Relaxed surfaces of HfIrGa (P-62m)

Miller indices refer to the conventional cell with roughly a = 7.3 Å, c = 3.2 Å. A slab's termination, or an adsorbate's site, needn't be the most stable one. Unless it was free, the lattice is the bulk crystal's, which may come from another functional.

A (11-21) slab (15 Ga, 15 Hf and 15 Ir atoms), relaxed in PBEsol with the first 13 atoms held:
45
Lattice="7.9945 0 0 -2.1348 7.7041 0 0 0 25.762" pbc="T T F"
Ir 6.48 5.017 11.087
Ir 3.104 7.585 11.087
Ir 2.483 3.265 12.283
Ga 0.914 1.201 12.431
Ga 5.002 3.622 12.807
Ga 2.155 5.787 12.807
Hf 5.023 6.604 12.836
Hf 3.781 0.931 13.202
Hf -0.112 3.892 13.202
Ir 6.48 1.513 13.479
Ir -0.272 6.649 13.479
Ir 3.725 4.897 14.675
Ga 2.155 2.834 14.823
Ga 4.327 5.689 7.606
Ga 2.552 0.231 7.844
Ga -0.458 2.521 7.844
Ir 0.036 0.047 7.943
Hf 2.466 3.242 8.074
Hf 5.387 0.515 8.42
Hf -0.942 5.329 8.42
Ir 5.146 3.371 8.684
Ir 1.874 5.86 8.684
Ir 1.307 1.718 9.957
Ga 5.552 7.299 10.243
Ga 3.789 1.971 10.406
Ga 0.888 4.178 10.406
Hf 3.747 4.927 10.431
Hf 6.648 2.265 10.763
Hf 0.408 7.011 10.763
Ga 6.26 5.257 15.168
Ga 3.394 7.437 15.168
Hf 0.409 0.538 15.285
Hf 4.993 2.619 15.654
Hf 1.19 5.511 15.654
Ir 3.107 0.615 15.89
Ir -0.237 3.158 15.89
Ir 4.957 6.517 16.969
Hf 1.942 2.553 17.459
Ga 6.961 1.303 17.71
Ga -0.603 7.056 17.71
Hf 6.471 4.337 17.912
Hf 2.452 7.394 17.912
Ga 3.587 4.716 18.078
Ir 4.669 2.413 18.16
Ir 1.078 5.144 18.16

A (11-20) slab (9 Ga, 9 Hf and 9 Ir atoms), relaxed in PBEsol with the first 12 atoms held:
27
Lattice="3.1506 0 0 0 12.7262 0 0 0 25.4446" pbc="T T F"
Ga 1.575 6.363 10.597
Ga 1.575 1.788 11.174
Ga 1.575 10.938 11.174
Ir 0 0 12.206
Ir 1.575 4.242 12.206
Ir 1.575 8.484 12.206
Hf 0 6.363 13.056
Hf 0 2.446 13.618
Hf 0 10.28 13.618
Ga 1.575 0 14.271
Ga 1.575 4.575 14.847
Ga 1.575 8.151 14.847
Ga 1.575 4.552 7.571
Ga 1.575 8.174 7.571
Ir 1.575 2.171 8.636
Ir 0 6.363 8.553
Ir 1.575 10.556 8.636
Hf 0 0 9.377
Hf 0 3.864 9.956
Hf 0 8.862 9.956
Ir 0 6.363 15.787
Ir 1.575 2.158 15.973
Ir 1.575 10.568 15.973
Hf 0 0 16.579
Hf 0 3.963 17.17
Hf 0 8.763 17.17
Ga 1.575 6.363 18.016

A (21-30) slab (15 Ga, 15 Hf and 15 Ir atoms), relaxed in PBEsol with the first 15 atoms held:
45
Lattice="3.1506 0 0 0 19.4395 0 0 0 26.2234" pbc="T T F"
Hf 0 6.409 11.14
Ga 1.575 12.887 11.131
Ir 0 0 11.508
Ir 1.575 15.274 12.31
Hf 0 2.669 12.433
Ga 1.575 8.504 12.562
Ir 1.575 11.108 13.112
Ga 1.575 4.992 13.238
Hf 0 17.305 13.357
Ga 1.575 0.39 13.536
Hf 0 13.352 13.545
Ir 0 6.943 13.913
Ir 1.575 2.777 14.715
Hf 0 9.611 14.838
Ga 1.575 15.446 14.967
Ir 1.575 1.375 7.692
Hf 0 8.213 7.884
Ga 1.575 14.091 7.864
Ga 1.575 10.603 8.141
Ir 1.575 16.634 8.437
Hf 0 3.382 8.582
Ga 1.575 5.877 8.553
Hf 0 18.871 8.739
Ir 0 12.46 9.122
Ir 1.575 8.335 9.938
Hf 0 15.226 10.053
Ga 1.575 1.542 10.207
Ir 1.575 4.148 10.701
Hf 0 10.383 10.93
Ga 1.575 17.522 10.859
Ir 1.575 18.014 15.525
Ga 1.575 11.915 15.613
Hf 0 4.769 15.765
Ga 1.575 7.35 15.86
Hf 0 0.85 16.015
Ir 0 13.838 16.217
Ir 1.575 9.772 17.196
Hf 0 16.496 17.189
Ga 1.575 3.043 17.719
Ir 1.575 5.602 17.763
Hf 0 11.773 18.028
Hf 0 7.76 18.112
Ga 1.575 18.662 18.245
Ir 0 1.194 18.448
Ga 1.575 14.266 18.368

A (10-11) slab (12 Ga, 12 Hf and 12 Ir atoms), relaxed in PBEsol with the first 14 atoms held:
36
Lattice="7.3475 0 0 3.6737 7.1003 0 0 0 25.9673" pbc="T T F"
Ga 9.989 6.197 11.117
Ir 7.347 5.899 11.265
Hf 4.523 1.398 11.735
Ir 7.347 1.398 11.735
Ir 3.674 3.998 12.206
Ga 6.315 3.699 12.353
Hf 5.086 6.306 12.82
Ga 2.065 2.097 13.147
Hf 8.76 4.988 13.473
Ga 6.315 0.494 13.94
Ir 3.674 0.196 14.088
Hf 4.523 2.796 14.559
Ir 7.347 2.796 14.559
Ir 3.674 5.396 15.029
Ga 5.767 6.29 7.721
Hf 1.429 2.146 7.903
Ga 2.699 4.815 8.29
Ir 7.496 4.464 8.472
Hf 8.284 7.019 8.929
Ir 0.026 0.001 8.974
Ga 6.189 2.3 9.1
Ir 3.591 2.494 9.371
Hf 5.072 4.748 9.982
Ga 2.069 0.642 10.353
Hf 8.697 3.542 10.644
Ga 6.31 5.13 15.094
Hf 1.39 0.668 15.633
Ga 2.076 3.575 15.956
Hf 8.799 6.484 16.412
Ir 3.576 1.712 16.931
Ga 6.178 1.942 17.043
Ir 7.31 4.236 17.189
Hf 4.571 4.352 17.333
Ir 3.915 7.016 17.768
Ga 6.425 6.478 18.039
Hf 1.405 2.182 18.345

A (31-40) slab (18 Ga, 18 Hf and 18 Ir atoms), relaxed in PBEsol with the first 21 atoms held:
54
Lattice="3.1506 0 0 0 26.4916 0 0 0 25.7266" pbc="T T F"
Ir 1.575 25.473 10.94
Hf 0 17.006 11.03
Hf 0 1.255 11.167
Ir 1.575 10.189 11.528
Ga 1.575 19.393 11.62
Ir 0 21.397 12.116
Ga 1.575 14.837 12.335
Ga 1.575 3.469 12.393
Hf 0 12.306 12.386
Ir 1.575 6.113 12.704
Hf 0 24.139 12.794
Hf 0 8.387 12.932
Ir 1.575 17.321 13.293
Ga 1.575 0.033 13.385
Ir 0 2.038 13.881
Ga 1.575 21.97 14.1
Ga 1.575 10.602 14.158
Hf 0 19.439 14.151
Ir 1.575 13.246 14.469
Hf 0 4.779 14.559
Hf 0 15.519 14.697
Ga 1.575 5.225 7.726
Hf 0 2.833 7.759
Ir 1.575 22.423 8.21
Ga 1.575 0.519 8.63
Ir 0 7.046 8.746
Hf 0 24.52 8.899
Ga 1.575 15.7 8.953
Ir 1.575 18.292 9.311
Hf 0 9.843 9.416
Hf 0 20.568 9.411
Ga 1.575 12.264 9.578
Ir 1.575 3.07 9.81
Ir 0 14.207 10.38
Hf 0 5.217 10.567
Ga 1.575 7.704 10.6
Ga 1.575 22.817 10.685
Ir 1.575 24.435 15.03
Ga 1.575 7.134 15.12
Ir 0 9.101 15.54
Ga 1.575 2.605 15.785
Hf 0 0.057 15.897
Ir 1.575 20.431 16.096
Ga 1.575 17.871 16.212
Hf 0 11.862 16.269
Hf 0 22.659 16.442
Ir 1.575 5.122 16.899
Ga 1.575 14.123 17.096
Ir 0 16.097 17.098
Hf 0 7.194 17.529
Ga 1.575 9.743 17.627
Ir 1.575 0.95 17.825
Ga 1.575 24.787 17.826
Hf 0 3.145 17.986

A (10-10) slab (6 Ga, 6 Hf and 6 Ir atoms), relaxed in PBEsol with the first 6 atoms held:
18
Lattice="3.1506 0 0 0 7.3475 0 0 0 25.938" pbc="T T F"
Hf 0 2.262 11.417
Ir 1.575 0 11.742
Ga 1.575 4.706 12.075
Ga 1.575 1.609 13.863
Ir 0 3.674 13.863
Hf 0 6.498 13.863
Ga 1.575 5.245 7.165
Hf 0 2.86 7.633
Ir 0 7.277 7.679
Ga 1.575 1.05 9.298
Ir 1.575 3.664 9.619
Hf 0 5.968 9.881
Ga 1.575 4.67 15.629
Ir 1.575 7.305 15.983
Hf 0 2.235 16.312
Hf 0 5.834 17.716
Ir 1.575 3.567 17.97
Ga 1.575 0.963 18.566

A (21-31) slab (18 Ga, 18 Hf and 18 Ir atoms), relaxed in PBEsol with the first 23 atoms held:
54
Lattice="7.9945 0 0 -0.8932 9.638 0 0 0 26.2959" pbc="T T F"
Hf 0.405 7.605 11
Hf 3.781 5.546 11.149
Ir 3.104 8.238 11.123
Ga 0.914 4.748 11.323
Ir 1.242 2.175 11.442
Ir 6.48 5.75 11.761
Ga 3.76 2.651 11.861
Ga 7.666 0.212 12.098
Hf 6.64 3.011 12.177
Hf 2.539 0.142 12.912
Ir 5.239 0.775 13.035
Hf 5.023 7.721 13.061
Ga 2.155 6.923 13.235
Ir 2.483 4.35 13.354
Ir -0.272 7.925 13.672
Ga 5.002 4.826 13.772
Ga 0.914 2.387 14.009
Hf -0.112 5.186 14.088
Hf 3.781 2.317 14.823
Ir 6.48 2.949 14.947
Hf 7.158 0.258 14.973
Ga 3.397 9.098 15.147
Ir 3.725 6.525 15.265
Ga 6.441 0.356 7.575
Ir 5.867 7.47 7.98
Ir 4.12 1.165 8.101
Ga 0.358 7.882 8.07
Ga 4.291 5.471 8.184
Hf 3.278 8.155 8.454
Hf 7.064 5.408 9.102
Hf 2.529 3.294 9.224
Ir 1.866 6.007 9.224
Ga 7.583 2.597 9.297
Ir -0.002 0.104 9.584
Ir 5.187 3.606 9.844
Ga 2.469 0.438 9.862
Hf 5.35 0.867 10.263
Ga 5.562 7.757 10.34
Ir 1.876 0.463 15.588
Ga 6.244 6.979 15.63
Ga 2.196 4.605 15.821
Hf 1.149 7.372 16.032
Hf 0.546 2.548 16.77
Hf 5.054 4.51 16.802
Ir -0.257 5.145 16.907
Ir 5.032 8.712 17.064
Ga 5.616 1.623 17.17
Ir 3.178 2.726 17.397
Ga -0.542 9.425 17.742
Hf 3.326 0.052 17.811
Ga 3.618 6.924 18.116
Hf 6.515 6.875 18.435
Hf 1.884 4.865 18.461
Ir 1.078 7.529 18.566

A (30-31) slab (36 Ga, 36 Hf and 36 Ir atoms), relaxed in PBEsol:
108
Lattice="7.3475 0 0 0 22.7881 0 0 0 25.5568" pbc="T T F"
Hf 4.534 22.413 7.81
Ga 6.346 20.268 7.929
Ir 7.223 22.658 7.921
Hf 1.475 18.566 7.961
Ga 2.707 9.122 8.136
Ga 2.056 1.237 8.164
Hf 5.374 7.039 8.186
Ga 6.38 4.427 8.337
Ga 2.682 16.074 8.442
Ir 3.822 4.887 8.458
Ir 0.107 16.336 8.547
Ir 3.694 20.065 8.492
Ir 0.155 8.637 8.568
Ga 5.544 12.679 8.561
Hf 5.073 17.776 8.944
Hf 1.492 6.406 9.004
Ir 7.304 2.303 9.266
Hf 4.484 2.402 9.26
Hf 0.899 13.87 9.279
Ir 3.604 13.973 9.413
Hf 1.341 21.294 9.533
Hf 5.217 9.793 9.64
Ga 2.691 11.575 9.58
Ga 2.023 3.67 9.876
Ga 5.737 15.192 10.047
Ga 6.213 0.196 10.096
Ir 7.321 11.496 10.076
Ir 7.325 18.996 10.097
Ir 3.634 0.001 10.24
Ir 3.719 7.63 10.162
Ga 2.606 18.792 10.429
Ir 7.34 4.938 10.737
Ga 6.466 7.33 10.665
Hf 1.395 9.203 10.751
Hf 5.043 20.466 10.768
Hf 4.455 5.132 10.933
Hf 0.872 16.541 11.004
Ir 3.729 16.529 11.001
Hf 1.362 1.138 11.328
Hf 5.015 12.588 11.339
Ga 6.248 2.81 11.589
Ga 2.62 14.312 11.68
Ir 3.617 2.653 11.842
Ir 7.331 14.067 11.837
Ga 1.858 6.542 11.853
Ir 3.658 10.31 11.865
Ga 5.761 17.845 11.863
Ir 7.299 21.661 12
Ga 6.311 10.244 12.207
Ga 2.672 21.442 12.378
Hf 1.431 11.807 12.496
Hf 5.031 0.389 12.694
Ir 3.658 19.006 12.654
Hf 4.468 7.858 12.796
Hf 0.794 19.217 12.761
Hf 1.358 3.898 12.862
Ir 7.331 8.069 12.903
Hf 5.105 15.268 13.06
Ga 6.346 5.633 13.178
Ga 2.638 16.831 13.35
Ir 3.625 5.414 13.557
Ir 7.291 1.634 13.715
Ga 2.088 9.23 13.694
Ir 3.657 13.009 13.72
Ir 7.331 16.765 13.691
Ga 5.532 20.533 13.704
Ga 6.293 12.763 13.877
Ga 2.575 1.477 13.968
Hf 5.036 3.149 14.229
Hf 1.341 14.487 14.218
Ir 0.055 10.546 14.556
Hf 4.546 10.534 14.553
Hf 0.782 21.943 14.624
Hf 1.37 6.61 14.788
Hf 5.069 17.872 14.806
Ir 3.667 22.137 14.82
Ga 2.792 19.745 14.892
Ga 6.28 8.283 15.127
Ir 7.308 4.286 15.317
Ir 0.045 19.445 15.395
Ga 2.539 4.091 15.461
Ir 3.651 8.079 15.46
Ga 2.064 11.883 15.509
Ir 3.647 15.579 15.48
Ga 5.697 0.617 15.681
Hf 1.543 17.282 15.917
Hf 5.015 5.782 16.024
Ga 6.365 15.5 15.977
Ir 7.278 13.102 16.144
Hf 0.81 1.885 16.297
Ir 3.63 1.984 16.291
Hf 4.573 13.205 16.277
Hf 1.399 9.299 16.613
Hf 5.166 20.669 16.552
Ir 3.781 10.739 17.01
Ga 1.87 14.396 16.996
Ir 3.829 18.438 16.989
Ir 0.021 7.01 17.065
Ga 6.356 11.001 17.115
Ir 0.148 22.188 17.099
Ga 2.706 22.648 17.22
Ga 5.73 3.05 17.393
Ga 6.381 17.953 17.421
Hf 1.701 20.037 17.371
Ir 3.55 4.417 17.636
Ga 2.672 6.807 17.628
Hf 5.148 8.509 17.595
Hf 0.86 4.662 17.746

A (21-31) slab (36 Ga, 36 Hf and 36 Ir atoms), relaxed in PBEsol with the first 44 atoms held:
108
Lattice="9.6793 0 0 1.4754 15.9207 0 0 0 26.4701" pbc="T T F"
Hf 5.912 3.684 11.149
Ir 8.654 4.109 11.123
Hf 6.649 11.644 11.149
Ir 9.392 12.07 11.123
Ga 5.382 6.612 11.323
Ga 6.119 14.573 11.323
Ir 2.789 6.523 11.442
Ir 3.526 14.484 11.442
Ir 5.865 0.977 11.761
Ir 6.603 8.937 11.761
Ga 3.031 3.972 11.861
Ga 3.768 11.932 11.861
Ga 0.242 0.307 12.098
Ga 0.98 8.267 12.098
Hf 3.123 1.07 12.177
Hf 3.861 9.031 12.177
Hf 0.645 5.419 12.912
Hf 1.383 13.379 12.912
Ir 1.025 2.672 13.035
Ir 1.763 10.633 13.035
Hf 7.963 2.247 13.061
Hf 8.7 10.207 13.061
Ga 7.433 5.175 13.235
Ga 8.17 13.136 13.235
Ir 4.84 5.086 13.354
Ir 5.577 13.047 13.354
Ir 8.654 7.5 13.672
Ir 9.392 15.461 13.672
Ga 5.081 2.535 13.772
Ga 5.819 10.495 13.772
Ga 3.031 6.83 14.009
Ga 3.768 14.791 14.009
Hf 5.912 7.594 14.088
Hf 6.649 15.554 14.088
Hf 2.696 3.982 14.823
Hf 3.434 11.942 14.823
Ir 3.076 1.235 14.947
Ir 3.814 9.196 14.947
Hf 0.334 0.81 14.973
Hf 1.072 8.77 14.973
Ga 9.483 3.738 15.147
Ga 10.221 11.699 15.147
Ir 6.891 3.649 15.265
Ir 7.628 11.61 15.265
Ga 0.499 1.519 7.573
Ir 7.64 1.419 7.986
Ir 8.367 9.371 8.029
Ir 1.517 3.755 8.105
Ga 8.623 6.853 8.093
Ga 9.309 14.814 8.086
Ga 5.791 3.181 8.179
Ga 6.531 11.137 8.191
Ir 2.377 11.817 8.208
Hf 8.549 3.942 8.456
Hf 9.303 11.84 8.451
Hf 5.472 0.424 9.101
Hf 6.215 8.406 9.1
Hf 3.778 5.155 9.222
Ir 6.527 5.549 9.213
Hf 4.531 13.113 9.226
Ir 7.327 13.485 9.225
Ga 2.617 0.173 9.303
Ga 3.288 8.149 9.251
Ir 0.097 0 9.58
Ir 0.771 7.952 9.595
Ir 3.851 2.464 9.844
Ir 4.578 10.415 9.842
Ga 0.947 5.466 9.872
Ga 1.665 13.427 9.89
Hf 1.822 10.455 10.231
Ga 7.946 1.701 10.347
Hf 1.103 2.557 10.266
Ga 8.683 9.661 10.369
Hf 8.242 6.824 11
Hf 8.985 14.799 11.012
Ga 7.124 1.111 15.626
Ir 1.022 6.05 15.589
Ga 7.843 9.058 15.63
Ir 1.761 14.004 15.604
Ga 5.127 5.362 15.819
Ga 5.837 13.306 15.826
Hf 7.975 6.139 16.027
Hf 8.716 14.075 16.018
Hf 3.227 7.197 16.771
Hf 5.489 10.475 16.805
Hf 3.917 15.18 16.829
Ir 6.62 15.676 16.788
Hf 4.77 2.576 16.855
Ir 5.884 7.748 16.916
Ir 8.982 2.139 17.087
Ir 9.664 10.129 17.064
Ga 2.555 10.19 17.171
Ga 1.89 2.162 17.309
Ir 3.163 4.587 17.402
Ir 3.879 12.52 17.392
Ga 10.163 7.645 17.734
Ga 10.82 15.617 17.747
Hf 0.486 4.646 17.806
Hf 1.195 12.616 17.837
Ga 7.306 3.715 18.095
Ga 7.974 11.705 18.1
Hf 6.876 0.835 18.416
Hf 7.714 8.814 18.441
Hf 5.413 5.649 18.472
Hf 6.088 13.708 18.477
Ir 8.133 6.19 18.558
Ir 8.851 14.146 18.568
Ga 3.816 0.687 18.885

A (10-10) slab (12 Ga, 12 Hf and 12 Ir atoms), relaxed in PBEsol:
36
Lattice="3.1506 0 0 0 14.6949 0 0 0 27.7262" pbc="T T F"
Ga 1.575 5.16 7.259
Ir 0 7.101 7.721
Hf 0 2.828 7.816
Ga 1.575 8.604 9.032
Ga 1.575 0.893 9.183
Ir 1.575 3.678 9.677
Ir 1.575 11.072 9.752
Hf 0 6.008 9.925
Hf 0 13.273 9.959
Hf 0 2.243 11.436
Hf 0 9.63 11.388
Ir 1.575 7.384 11.737
Ir 1.575 14.692 11.76
Ga 1.575 4.726 12.092
Ga 1.575 12.08 12.11
Ga 1.575 1.633 13.863
Ir 0 3.675 13.863
Hf 0 6.527 13.863
Ga 1.575 8.999 13.863
Ir 0 11.048 13.863
Hf 0 13.872 13.863
Ga 1.575 4.726 15.634
Ga 1.575 12.08 15.616
Ir 1.575 7.384 15.989
Ir 1.575 14.692 15.966
Hf 0 2.243 16.291
Hf 0 9.63 16.338
Hf 0 6.008 17.801
Hf 0 13.273 17.767
Ir 1.575 3.678 18.049
Ir 1.575 11.072 17.975
Ga 1.575 0.893 18.543
Ga 1.575 8.604 18.694
Hf 0 2.828 19.911
Ir 0 7.101 20.005
Ga 1.575 5.16 20.468

A (20-21) slab (15 Ga, 15 Hf and 15 Ir atoms), relaxed in PBEsol with the first 15 atoms held:
45
Lattice="7.3475 0 0 3.6737 8.9551 0 0 0 25.5916" pbc="T T F"
Hf 4.523 2.217 10.858
Ir 7.347 2.217 10.858
Ga 9.989 8.793 10.997
Ir 7.347 8.556 11.231
Hf 8.76 6.172 11.376
Ga 2.065 3.325 11.977
Hf 1.412 0.479 12.579
Ir 3.674 7.049 12.724
Ga 6.315 6.813 12.958
Hf 4.523 4.434 13.097
Ir 7.347 4.434 13.097
Ga 6.315 2.055 13.236
Ir 3.674 1.818 13.47
Hf 8.76 8.389 13.614
Ga 9.412 5.542 14.216
Ga 5.585 7.686 7.689
Ga 6.374 2.124 8.274
Hf 5.222 4.649 8.31
Ir 3.763 2.397 8.402
Ga 2.656 6.463 8.547
Ir 3.632 8.802 8.726
Hf 8.21 8.791 8.676
Ir 7.346 6.235 8.969
Hf 8.778 3.84 9.087
Ga 2.013 1.039 9.67
Ir 3.667 4.792 10.446
Hf 5.079 7.117 10.39
Ga 6.375 4.568 10.771
Hf 1.429 2.726 14.859
Ir 7.337 0.343 14.993
Ga 2.628 0.068 15.097
Ir 7.402 6.659 15.309
Ga 6.343 4.32 15.398
Hf 4.545 6.695 15.354
Ir 3.693 4.1 15.762
Hf 5.076 1.739 15.906
Ga 9.367 7.867 16.609
Ir 7.419 2.735 17.139
Hf 8.793 5.067 17.118
Ir 3.535 0.067 17.347
Hf 0.853 0.163 17.491
Ga 2.686 2.416 17.667
Ir 3.786 6.462 17.774
Hf 5.261 4.203 17.893
Ga 6.394 6.728 17.885

A (30-31) slab (18 Ga, 18 Hf and 18 Ir atoms), relaxed in PBEsol with the first 21 atoms held:
54
Lattice="7.3475 0 0 3.6737 11.394 0 0 0 25.2873" pbc="T T F"
Hf 8.76 9.206 10.749
Hf 4.523 5.227 11.019
Ir 7.347 5.227 11.019
Hf 1.412 1.248 11.288
Ga 6.315 2.922 11.623
Ir 3.674 2.736 11.899
Ga 9.412 6.534 11.899
Ir 3.674 10.332 11.899
Ga 6.315 10.146 12.175
Hf 5.086 0.426 12.509
Hf 4.523 7.841 12.778
Ir 7.347 7.841 12.778
Hf 1.412 3.861 13.048
Ga 6.315 5.535 13.382
Ir 7.347 1.551 13.658
Ir 3.674 5.349 13.658
Ga 9.412 9.147 13.658
Ga 2.641 1.365 13.934
Hf 5.086 3.039 14.268
Hf 4.523 10.454 14.538
Ir 7.347 10.454 14.538
Hf 8.228 11.146 7.729
Ir 7.238 0.056 7.862
Ga 10.066 9.013 7.923
Hf 5.207 7.226 8.026
Ga 2.058 1.427 8.137
Ga 6.381 4.706 8.501
Ir 7.409 8.785 8.493
Ir 3.787 5.033 8.563
Hf 8.775 6.511 8.97
Ir 7.331 2.549 9.305
Hf 4.5 2.558 9.28
Hf 5.053 10.028 9.422
Ga 6.275 0.344 10.018
Ga 2.025 3.871 10.047
Ir 3.669 0.126 10.133
Ir 3.684 7.719 10.119
Ga 6.329 7.544 10.493
Hf 8.783 6.468 14.843
Ga 6.372 8.17 15.065
Ir 3.71 7.998 15.412
Ga 5.723 0.402 15.484
Ir 7.323 4.155 15.48
Ga 2.672 4.064 15.972
Hf 5.125 5.776 15.974
Ir 3.628 1.685 16.176
Hf 0.881 1.752 16.247
Hf 8.752 9.203 16.573
Ga 5.597 2.912 17.04
Ir 7.464 6.929 17.03
Ir 3.78 10.641 16.989
Ga 6.366 10.969 17.112
Ga 2.693 6.566 17.511
Hf 5.245 8.442 17.528
